Relaxed surfaces of Sc4SnO (C2/c)

Miller indices refer to the conventional cell with roughly a = 14.1 Å, b = 5.4 Å, c = 6.5 Å, beta = 106.3°. A slab's termination, or an adsorbate's site, needn't be the most stable one. Unless it was free, the lattice is the bulk crystal's, which may come from another functional.

A (20-1) slab (8 O, 32 Sc and 8 Sn atoms), relaxed in RPBE:
48
Lattice="5.3924 0 0 0 16.4713 0 0 0 25.8021" pbc="T T F"
O 1.427 7.719 7.901
Sc 2.434 6.115 8.535
Sc 5.113 14.234 8.549
Sn 2.288 2.806 8.56
Sc 2.268 9.383 8.57
Sn 4.983 11.043 8.572
Sc 4.974 1.278 8.839
Sc 5.114 7.569 9.021
Sc 2.447 12.699 9.028
Sc 2.325 15.87 9.038
Sc 5.164 4.42 9.107
O 4.034 5.94 10.243
O 1.294 14.214 10.173
Sc 2.918 4.325 11.316
Sc 0.206 12.56 11.275
Sc 0.159 15.763 11.301
Sc 2.98 7.525 11.389
Sn 3.002 0.973 11.483
Sn 0.39 9.168 11.478
Sc 2.984 10.786 11.621
Sc 0.286 2.543 11.725
Sc 0.235 5.743 11.837
Sc 2.874 13.965 11.779
O 1.362 4.133 12.944
O 4.031 12.339 12.858
Sc 2.518 2.506 14.023
Sc 5.158 10.728 13.965
Sc 5.106 13.928 14.077
Sc 2.408 5.685 14.182
Sn 5.003 7.304 14.324
Sn 2.39 15.498 14.319
Sc 2.413 8.946 14.413
Sc 5.234 0.708 14.501
Sc 5.187 3.912 14.528
Sc 2.474 12.146 14.486
O 4.098 2.257 15.629
O 1.358 10.531 15.56
Sc 0.229 12.051 16.695
Sc 3.068 0.602 16.764
Sc 2.945 3.773 16.774
Sc 0.279 8.902 16.781
Sc 0.418 15.194 16.963
Sn 0.409 5.429 17.23
Sc 3.125 7.088 17.232
Sn 3.104 13.665 17.242
Sc 0.279 2.237 17.253
Sc 2.959 10.357 17.267
O 3.966 8.752 17.901

A (20-1) slab with H added as an adsorbate (1 H, 8 O, 32 Sc and 8 Sn atoms), relaxed in RPBE with the first 35 atoms held:
49
Lattice="5.3924 0 0 0 16.4713 0 0 0 25.8021" pbc="T T F"
O 1.427 7.719 6.651
Sn 2.288 2.806 7.31
Sc 2.434 6.115 7.285
Sc 2.268 9.383 7.32
Sn 4.983 11.043 7.322
Sc 5.113 14.234 7.299
Sc 4.974 1.278 7.589
Sc 5.114 7.569 7.771
Sc 2.447 12.699 7.778
Sc 2.325 15.87 7.788
Sc 5.164 4.42 7.857
O 1.294 14.214 8.923
O 4.034 5.94 8.993
Sc 0.206 12.56 10.025
Sc 2.918 4.325 10.066
Sc 2.98 7.525 10.139
Sc 0.159 15.763 10.051
Sn 3.002 0.973 10.233
Sn 0.39 9.168 10.228
Sc 2.984 10.786 10.371
Sc 0.286 2.543 10.475
Sc 2.874 13.965 10.529
Sc 0.235 5.743 10.587
O 4.031 12.339 11.608
O 1.362 4.133 11.694
Sc 5.158 10.728 12.715
Sc 2.518 2.506 12.773
Sc 5.106 13.928 12.827
Sc 2.408 5.685 12.932
Sn 5.003 7.304 13.074
Sn 2.39 15.498 13.069
Sc 2.413 8.946 13.163
Sc 2.474 12.146 13.236
Sc 5.234 0.708 13.251
Sc 5.187 3.912 13.278
O 1.375 10.526 14.282
O 4.099 2.262 14.381
Sc 3.071 0.609 15.512
Sc 2.943 3.779 15.524
Sc 0.278 8.92 15.532
Sc 0.226 12.039 15.458
Sc 0.437 15.19 15.717
Sc 0.281 2.248 16.001
Sn 0.408 5.457 15.973
Sc 3.128 7.09 15.969
Sc 2.91 10.332 16.001
Sn 3.129 13.665 15.975
O 3.945 8.765 16.649
H 0.942 10.506 16.741

A (20-1) slab with H added as an adsorbate (1 H, 8 O, 32 Sc and 8 Sn atoms), relaxed in RPBE with the first 35 atoms held:
49
Lattice="5.3924 0 0 0 16.4713 0 0 0 25.8021" pbc="T T F"
O 1.427 7.719 6.651
Sn 2.288 2.806 7.31
Sc 2.434 6.115 7.285
Sc 2.268 9.383 7.32
Sn 4.983 11.043 7.322
Sc 5.113 14.234 7.299
Sc 4.974 1.278 7.589
Sc 5.114 7.569 7.771
Sc 2.447 12.699 7.778
Sc 2.325 15.87 7.788
Sc 5.164 4.42 7.857
O 1.294 14.214 8.923
O 4.034 5.94 8.993
Sc 0.206 12.56 10.025
Sc 2.918 4.325 10.066
Sc 2.98 7.525 10.139
Sc 0.159 15.763 10.051
Sn 3.002 0.973 10.233
Sn 0.39 9.168 10.228
Sc 2.984 10.786 10.371
Sc 0.286 2.543 10.475
Sc 2.874 13.965 10.529
Sc 0.235 5.743 10.587
O 4.031 12.339 11.608
O 1.362 4.133 11.694
Sc 5.158 10.728 12.715
Sc 2.518 2.506 12.773
Sc 5.106 13.928 12.827
Sc 2.408 5.685 12.932
Sn 5.003 7.304 13.074
Sn 2.39 15.498 13.069
Sc 2.413 8.946 13.163
Sc 2.474 12.146 13.236
Sc 5.234 0.708 13.251
Sc 5.187 3.912 13.278
O 1.357 10.535 14.31
O 4.112 2.257 14.413
Sc 0.224 12.048 15.448
Sc 3.052 0.596 15.524
Sc 2.992 3.797 15.534
Sc 0.271 8.913 15.529
Sc 0.43 15.174 15.691
Sc 0.362 2.215 15.908
Sn 0.399 5.411 16.007
Sc 3.107 7.098 15.988
Sc 2.954 10.36 16.018
Sn 3.112 13.671 16.007
H 2.352 2.188 16.629
O 3.963 8.755 16.654

A (20-1) slab with H added as an adsorbate (1 H, 8 O, 32 Sc and 8 Sn atoms), relaxed in RPBE with the first 35 atoms held:
49
Lattice="5.3924 0 0 0 16.4713 0 0 0 25.8021" pbc="T T F"
O 1.427 7.719 6.651
Sn 2.288 2.806 7.31
Sc 2.434 6.115 7.285
Sc 2.268 9.383 7.32
Sn 4.983 11.043 7.322
Sc 5.113 14.234 7.299
Sc 4.974 1.278 7.589
Sc 5.114 7.569 7.771
Sc 2.447 12.699 7.778
Sc 2.325 15.87 7.788
Sc 5.164 4.42 7.857
O 1.294 14.214 8.923
O 4.034 5.94 8.993
Sc 0.206 12.56 10.025
Sc 2.918 4.325 10.066
Sc 2.98 7.525 10.139
Sc 0.159 15.763 10.051
Sn 3.002 0.973 10.233
Sn 0.39 9.168 10.228
Sc 2.984 10.786 10.371
Sc 0.286 2.543 10.475
Sc 2.874 13.965 10.529
Sc 0.235 5.743 10.587
O 4.031 12.339 11.608
O 1.362 4.133 11.694
Sc 5.158 10.728 12.715
Sc 2.518 2.506 12.773
Sc 5.106 13.928 12.827
Sc 2.408 5.685 12.932
Sn 5.003 7.304 13.074
Sn 2.39 15.498 13.069
Sc 2.413 8.946 13.163
Sc 2.474 12.146 13.236
Sc 5.234 0.708 13.251
Sc 5.187 3.912 13.278
O 1.364 10.536 14.308
O 4.113 2.269 14.378
Sc 0.253 12.07 15.441
Sc 3.029 0.633 15.523
Sc 2.969 3.797 15.51
Sc 0.291 8.913 15.533
Sc 0.426 15.303 15.76
Sn 3.125 13.698 15.945
Sc 0.35 2.106 16
Sn 0.438 5.419 15.983
Sc 3.14 7.091 15.977
Sc 2.97 10.364 16.01
O 3.977 8.76 16.645
H 1.361 0.413 16.728

A (20-1) slab with OH added as an adsorbate (1 H, 9 O, 32 Sc and 8 Sn atoms), relaxed in RPBE with the first 35 atoms held:
50
Lattice="5.3924 0 0 0 16.4713 0 0 0 25.8021" pbc="T T F"
O 1.427 7.719 6.651
Sn 2.288 2.806 7.31
Sc 2.434 6.115 7.285
Sc 2.268 9.383 7.32
Sn 4.983 11.043 7.322
Sc 5.113 14.234 7.299
Sc 4.974 1.278 7.589
Sc 5.114 7.569 7.771
Sc 2.447 12.699 7.778
Sc 2.325 15.87 7.788
Sc 5.164 4.42 7.857
O 1.294 14.214 8.923
O 4.034 5.94 8.993
Sc 0.206 12.56 10.025
Sc 2.918 4.325 10.066
Sc 2.98 7.525 10.139
Sc 0.159 15.763 10.051
Sn 3.002 0.973 10.233
Sn 0.39 9.168 10.228
Sc 2.984 10.786 10.371
Sc 0.286 2.543 10.475
Sc 2.874 13.965 10.529
Sc 0.235 5.743 10.587
O 4.031 12.339 11.608
O 1.362 4.133 11.694
Sc 5.158 10.728 12.715
Sc 2.518 2.506 12.773
Sc 5.106 13.928 12.827
Sc 2.408 5.685 12.932
Sn 5.003 7.304 13.074
Sn 2.39 15.498 13.069
Sc 2.413 8.946 13.163
Sc 2.474 12.146 13.236
Sc 5.234 0.708 13.251
Sc 5.187 3.912 13.278
O 1.377 10.518 14.315
O 4.108 2.266 14.379
Sc 3.094 0.612 15.518
Sc 2.953 3.776 15.525
Sc 0.284 8.853 15.528
Sc 0.245 12.052 15.482
Sc 0.465 15.211 15.705
Sc 3.161 7.06 15.943
Sn 3.168 13.665 15.948
Sc 0.3 2.244 15.994
Sn 0.441 5.463 15.975
Sc 2.927 10.312 15.954
O 3.95 8.749 16.66
O 0.984 10.492 16.904
H 0.736 10.469 17.84

A (20-1) slab with OH added as an adsorbate (1 H, 9 O, 32 Sc and 8 Sn atoms), relaxed in RPBE with the first 35 atoms held:
50
Lattice="5.3924 0 0 0 16.4713 0 0 0 25.8021" pbc="T T F"
O 1.427 7.719 6.651
Sn 2.288 2.806 7.31
Sc 2.434 6.115 7.285
Sc 2.268 9.383 7.32
Sn 4.983 11.043 7.322
Sc 5.113 14.234 7.299
Sc 4.974 1.278 7.589
Sc 5.114 7.569 7.771
Sc 2.447 12.699 7.778
Sc 2.325 15.87 7.788
Sc 5.164 4.42 7.857
O 1.294 14.214 8.923
O 4.034 5.94 8.993
Sc 0.206 12.56 10.025
Sc 2.918 4.325 10.066
Sc 2.98 7.525 10.139
Sc 0.159 15.763 10.051
Sn 3.002 0.973 10.233
Sn 0.39 9.168 10.228
Sc 2.984 10.786 10.371
Sc 0.286 2.543 10.475
Sc 2.874 13.965 10.529
Sc 0.235 5.743 10.587
O 4.031 12.339 11.608
O 1.362 4.133 11.694
Sc 5.158 10.728 12.715
Sc 2.518 2.506 12.773
Sc 5.106 13.928 12.827
Sc 2.408 5.685 12.932
Sn 5.003 7.304 13.074
Sn 2.39 15.498 13.069
Sc 2.413 8.946 13.163
Sc 2.474 12.146 13.236
Sc 5.234 0.708 13.251
Sc 5.187 3.912 13.278
O 1.369 10.529 14.307
O 4.108 2.274 14.363
Sc 0.261 12.058 15.44
Sc 3.029 0.656 15.506
Sc 2.982 3.801 15.51
Sc 0.294 8.905 15.534
Sc 0.422 15.295 15.815
Sn 3.135 13.678 15.922
Sc 0.313 2.119 16.024
Sn 0.442 5.404 15.991
Sc 3.144 7.084 15.972
Sc 2.976 10.355 16.009
O 3.981 8.748 16.646
O 1.322 0.441 16.981
H 1.647 0.404 17.898

A (20-1) slab with OH added as an adsorbate (1 H, 9 O, 32 Sc and 8 Sn atoms), relaxed in RPBE with the first 35 atoms held:
50
Lattice="5.3924 0 0 0 16.4713 0 0 0 25.8021" pbc="T T F"
O 1.427 7.719 6.651
Sn 2.288 2.806 7.31
Sc 2.434 6.115 7.285
Sc 2.268 9.383 7.32
Sn 4.983 11.043 7.322
Sc 5.113 14.234 7.299
Sc 4.974 1.278 7.589
Sc 5.114 7.569 7.771
Sc 2.447 12.699 7.778
Sc 2.325 15.87 7.788
Sc 5.164 4.42 7.857
O 1.294 14.214 8.923
O 4.034 5.94 8.993
Sc 0.206 12.56 10.025
Sc 2.918 4.325 10.066
Sc 2.98 7.525 10.139
Sc 0.159 15.763 10.051
Sn 3.002 0.973 10.233
Sn 0.39 9.168 10.228
Sc 2.984 10.786 10.371
Sc 0.286 2.543 10.475
Sc 2.874 13.965 10.529
Sc 0.235 5.743 10.587
O 4.031 12.339 11.608
O 1.362 4.133 11.694
Sc 5.158 10.728 12.715
Sc 2.518 2.506 12.773
Sc 5.106 13.928 12.827
Sc 2.408 5.685 12.932
Sn 5.003 7.304 13.074
Sn 2.39 15.498 13.069
Sc 2.413 8.946 13.163
Sc 2.474 12.146 13.236
Sc 5.234 0.708 13.251
Sc 5.187 3.912 13.278
O 1.354 10.538 14.311
O 4.114 2.253 14.441
Sc 3.101 0.571 15.547
Sc 3.002 3.817 15.547
Sc 0.26 8.918 15.531
Sc 0.221 12.043 15.458
Sc 0.423 15.145 15.643
Sc 0.398 2.214 15.856
Sn 0.372 5.435 15.992
Sc 3.09 7.107 15.989
Sc 2.946 10.361 16.021
Sn 3.113 13.673 16.02
O 3.954 8.759 16.659
O 2.298 2.114 16.885
H 2.455 2.197 17.84

A (20-1) slab (8 O, 32 Sc and 8 Sn atoms), relaxed in r2SCAN:
48
Lattice="8.5477 0 0 -3.2929 10.0869 0 0 0 25.6868" pbc="T T F"
O 3.494 8.215 7.864
Sn 0.175 2.434 8.536
Sc 3.096 3.54 8.488
Sn -1.32 7.581 8.505
Sc 1.69 8.703 8.524
Sc 4.815 9.483 8.559
Sc 3.809 6.49 8.849
Sc 6.554 4.604 8.85
Sc 0.863 5.618 8.988
Sc 2.56 0.624 9.083
Sc 5.561 1.566 9.185
O 2.635 4.971 10.111
O 4.327 0.025 10.205
Sc 1.425 3.461 11.232
Sc 4.418 4.458 11.218
Sc -0.146 8.538 11.23
Sn 5.226 7.592 11.267
Sc 2.851 9.534 11.331
Sc 0.578 0.494 11.634
Sn 6.713 2.607 11.643
Sc -1.044 5.506 11.711
Sc 1.958 6.423 11.696
Sc 3.602 1.366 11.829
O 0.133 7.013 12.821
O 1.709 1.96 12.865
Sc -1.76 7.607 13.858
Sc -0.116 2.55 13.991
Sc 2.886 3.467 13.976
Sn 3.677 6.366 14.044
Sc 1.264 8.478 14.053
Sn 5.164 1.381 14.42
Sc 4.246 9.526 14.356
Sc 1.987 0.434 14.457
Sc 5.971 4.514 14.469
Sc 0.416 5.512 14.455
O -2.485 8.948 15.482
O -0.794 4.002 15.576
Sc 4.829 7.407 16.502
Sc -0.718 8.349 16.604
Sc 0.979 3.354 16.699
Sc 6.581 2.482 16.837
Sc 3.835 4.369 16.837
Sc 2.282 9.577 17.128
Sc 0.152 0.269 17.162
Sn 3.162 1.391 17.181
Sc -1.254 5.432 17.199
Sn 1.667 6.539 17.151
O 6.896 0.757 17.822

A (20-1) slab (8 O, 32 Sc and 8 Sn atoms), relaxed in r2SCAN:
48
Lattice="5.3054 0 0 0 16.2513 0 0 0 25.6868" pbc="T T F"
O 1.242 13.973 7.92
Sn 3.05 1.005 8.538
Sc 2.901 4.128 8.502
Sn 0.402 9.13 8.534
Sc 0.235 12.382 8.513
Sc 0.416 15.632 8.545
Sc 3.056 7.645 8.823
Sc 0.226 2.635 9.01
Sc 0.356 5.766 9.039
Sc 2.922 13.816 9.024
Sc 2.88 10.713 9.08
O 1.382 4.114 10.13
O 3.991 12.201 10.216
Sc 2.464 2.477 11.211
Sc 2.502 5.634 11.237
Sc 5.101 10.599 11.257
Sc 5.025 13.761 11.343
Sn 4.994 7.284 11.462
Sn 2.259 15.371 11.451
Sc 5.021 0.723 11.593
Sc 5.15 3.854 11.741
Sc 2.369 8.833 11.707
Sc 2.439 11.988 11.801
O 3.992 2.256 12.802
O 1.314 10.405 12.885
Sc 2.866 0.674 13.886
Sc 0.155 8.807 13.946
Sc 2.937 3.828 13.98
Sc 0.284 11.938 14.094
Sn 0.312 5.377 14.225
Sn 3.046 13.542 14.235
Sc 0.28 15.151 14.344
Sc 0.204 2.062 14.429
Sc 2.803 7.027 14.45
Sc 2.841 10.184 14.475
O 1.314 0.46 15.471
O 3.923 8.547 15.556
Sc 2.425 1.949 16.606
Sc 4.949 6.895 16.647
Sc 5.079 10.026 16.677
Sc 2.384 15.097 16.663
Sc 2.249 5.016 16.864
Sn 2.255 11.656 17.149
Sc 4.889 13.281 17.142
Sc 5.07 0.279 17.174
Sn 4.903 3.532 17.153
Sc 2.405 8.533 17.184
O 4.064 14.94 17.767

A (20-1) slab with O beyond the crystal's formula (5 O, 16 Sc and 4 Sn atoms), relaxed in r2SCAN:
25
Lattice="5.3054 0 0 2.6527 8.1257 0 0 0 25.6868" pbc="T T F"
O 3.912 5.877 7.919
Sc 2.906 4.285 8.505
Sn 3.076 1.039 8.573
Sc 3.082 7.527 8.564
Sc 5.591 5.72 9.021
Sc 5.569 2.609 9.066
O 1.348 4.105 10.202
Sc 2.448 2.503 11.251
Sc 2.378 5.649 11.339
Sn 4.909 7.263 11.454
Sc 5.005 0.72 11.62
Sc 5.098 3.865 11.777
O 3.979 2.268 12.843
Sc 2.86 0.671 13.909
Sc 2.954 3.815 14.067
Sn 5.701 5.398 14.233
Sc 2.928 7.013 14.348
Sc 5.51 2.032 14.436
O 1.304 0.43 15.485
Sc 2.389 1.926 16.621
Sc 5.02 6.941 16.666
Sn 4.882 3.497 17.114
Sc 2.224 5.134 17.123
Sc 5.052 0.251 17.181
O 6.699 6.784 17.768

A (20-1) slab with Sc4Sn beyond the crystal's formula (4 O, 20 Sc and 5 Sn atoms), relaxed in r2SCAN:
29
Lattice="5.3054 0 0 2.6527 8.1257 0 0 0 26.1261" pbc="T T F"
Sn 2.287 2.777 7.388
Sc 2.447 5.915 7.407
Sc 4.929 1.289 7.675
Sc 5.124 4.411 7.884
Sc 4.987 7.554 7.921
O 3.971 5.884 9.023
Sc 2.894 4.242 10.109
Sc 2.872 7.417 10.146
Sn 3.026 0.946 10.348
Sc 5.624 2.505 10.532
Sc 5.526 5.661 10.62
O 1.352 4.079 11.715
Sc 2.449 2.49 12.833
Sc 2.389 5.633 12.876
Sn 4.946 7.228 13.063
Sc 5.042 0.698 13.25
Sc 5.102 3.841 13.293
O 4.004 2.251 14.411
Sc 2.873 0.67 15.507
Sc 2.971 3.825 15.594
Sn 5.678 5.385 15.779
Sc 5.547 2.089 16.017
Sc 2.872 7.039 15.98
O 1.319 0.447 17.103
Sc 2.472 1.919 18.242
Sc 4.987 6.902 18.205
Sc 2.276 5.042 18.451
Sc 5.1 0.416 18.719
Sn 4.939 3.554 18.738

A (20-1) slab with Sc4Sn beyond the crystal's formula (4 O, 20 Sc and 5 Sn atoms), relaxed in r2SCAN:
29
Lattice="5.3054 0 0 2.6527 8.1257 0 0 0 28.3835" pbc="T T F"
O 3.919 5.985 7.986
Sn 3.141 1.144 8.491
Sc 3.036 4.343 8.614
Sc 3.148 7.682 8.641
Sc 5.632 2.662 9.022
Sc 5.657 6.014 8.959
Sc 2.358 2.374 11.282
Sc 2.256 5.711 11.428
Sn 4.824 7.298 11.479
Sc 4.94 0.763 11.598
Sc 4.953 3.944 11.717
O 3.944 2.285 12.854
Sc 2.86 0.664 13.978
Sc 2.9 3.817 14.034
Sn 5.647 5.433 14.192
Sc 2.9 7.049 14.35
Sc 5.513 2.076 14.405
O 1.291 0.455 15.529
Sc 4.953 6.923 16.667
Sc 2.287 1.978 16.785
Sn 4.824 3.568 16.904
Sc 2.256 5.155 16.955
Sc 5.01 0.367 17.102
Sc 2.98 0.079 19.362
Sc 5.657 4.852 19.425
Sc 3.148 3.184 19.743
Sc 3.036 6.523 19.77
Sn 5.794 1.596 19.893
O 3.919 4.882 20.397
